Relaxed crystal structures

ZnGe15Si16S48 (P1), relaxed in r2SCAN+D4:
{"group": "P1", "cell": {"a": 13.237, "b": 14.214, "c": 13.335, "alpha": 112.82, "beta": 76.11, "gamma": 66.35}, "sites": [["Zn", "1a", 0.1311, 0.8846, 0.8819], ["Ge", "1a", 0.8371, 0.075, 0.1203], ["Ge", "1a", 0.3941, 0.323, 0.1538], ["Ge", "1a", 0.6112, 0.6832, 0.8439], ["Ge", "1a", 0.659, 0.9231, 0.3813], ["Ge", "1a", 0.3407, 0.0786, 0.6175], ["Ge", "1a", 0.8759, 0.3329, 0.6655], ["Ge", "1a", 0.1195, 0.6727, 0.3395], ["Ge", "1a", 0.1593, 0.4248, 0.8843], ["Ge", "1a", 0.8412, 0.574, 0.1185], ["Ge", "1a", 0.3738, 0.8273, 0.1566], ["Ge", "1a", 0.6277, 0.171, 0.8391], ["Ge", "1a", 0.6662, 0.4183, 0.3839], ["Ge", "1a", 0.3337, 0.5835, 0.6075], ["Ge", "1a", 0.8881, 0.8239, 0.6554], ["Ge", "1a", 0.1096, 0.1786, 0.348], ["Si", "1a", 0.596, 0.9144, 0.1234], ["Si", "1a", 0.402, 0.0886, 0.8768], ["Si", "1a", 0.1272, 0.3375, 0.1035], ["Si", "1a", 0.8734, 0.6635, 0.8998], ["Si", "1a", 0.1105, 0.9047, 0.6137], ["Si", "1a", 0.8903, 0.092, 0.391], ["Si", "1a", 0.6133, 0.3458, 0.6073], ["Si", "1a", 0.388, 0.6577, 0.3889], ["Si", "1a", 0.6154, 0.4064, 0.1186], ["Si", "1a", 0.3806, 0.6031, 0.8839], ["Si", "1a", 0.1066, 0.8416, 0.1182], ["Si", "1a", 0.897, 0.1479, 0.8962], ["Si", "1a", 0.1, 0.414, 0.6244], ["Si", "1a", 0.9005, 0.5868, 0.3783], ["Si", "1a", 0.6238, 0.8376, 0.6011], ["Si", "1a", 0.3757, 0.1642, 0.3985], ["S", "1a", 0.7742, 0.5788, 0.886], ["S", "1a", 0.2244, 0.4242, 0.1161], ["S", "1a", 0.3852, 0.1761, 0.7802], ["S", "1a", 0.6127, 0.8272, 0.2198], ["S", "1a", 0.4737, 0.8941, 0.0496], ["S", "1a", 0.5247, 0.109, 0.9495], ["S", "1a", 0.0488, 0.3617, 0.9857], ["S", "1a", 0.9502, 0.6383, 0.018], ["S", "1a", 0.7586, 0.854, 0.969], ["S", "1a", 0.2406, 0.1461, 0.0299], ["S", "1a", 0.472, 0.8985, 0.7657], ["S", "1a", 0.526, 0.1046, 0.2336], ["S", "1a", 0.2918, 0.5696, 0.3738], ["S", "1a", 0.7101, 0.4328, 0.6224], ["S", "1a", 0.8791, 0.1708, 0.2862], ["S", "1a", 0.1294, 0.8044, 0.6972], ["S", "1a", 0.985, 0.8891, 0.5438], ["S", "1a", 0.0111, 0.1179, 0.4638], ["S", "1a", 0.5462, 0.3617, 0.4815], ["S", "1a", 0.4602, 0.6368, 0.5113], ["S", "1a", 0.2715, 0.8487, 0.4613], ["S", "1a", 0.7248, 0.1566, 0.5448], ["S", "1a", 0.9663, 0.9, 0.2888], ["S", "1a", 0.043, 0.0928, 0.7311], ["S", "1a", 0.7917, 0.0697, 0.8831], ["S", "1a", 0.2037, 0.9285, 0.1195], ["S", "1a", 0.3492, 0.701, 0.7954], ["S", "1a", 0.6231, 0.3239, 0.219], ["S", "1a", 0.4969, 0.3839, 0.0398], ["S", "1a", 0.508, 0.6187, 0.9509], ["S", "1a", 0.0149, 0.8544, 1.0094], ["S", "1a", 0.9842, 0.1047, 0.0031], ["S", "1a", 0.7879, 0.3418, 0.9745], ["S", "1a", 0.2301, 0.6499, 0.0399], ["S", "1a", 0.4531, 0.4128, 0.7686], ["S", "1a", 0.5399, 0.5986, 0.226], ["S", "1a", 0.2782, 0.0782, 0.3864], ["S", "1a", 0.7218, 0.9231, 0.6131], ["S", "1a", 0.8853, 0.6726, 0.2801], ["S", "1a", 0.1153, 0.3271, 0.7216], ["S", "1a", 0.9782, 0.3929, 0.5509], ["S", "1a", 0.0214, 0.6098, 0.4529], ["S", "1a", 0.5462, 0.8618, 0.483], ["S", "1a", 0.4545, 0.1394, 0.5157], ["S", "1a", 0.2628, 0.3562, 0.4725], ["S", "1a", 0.7364, 0.6461, 0.5295], ["S", "1a", 0.9759, 0.3953, 0.2667], ["S", "1a", 0.0257, 0.6051, 0.7369]]}
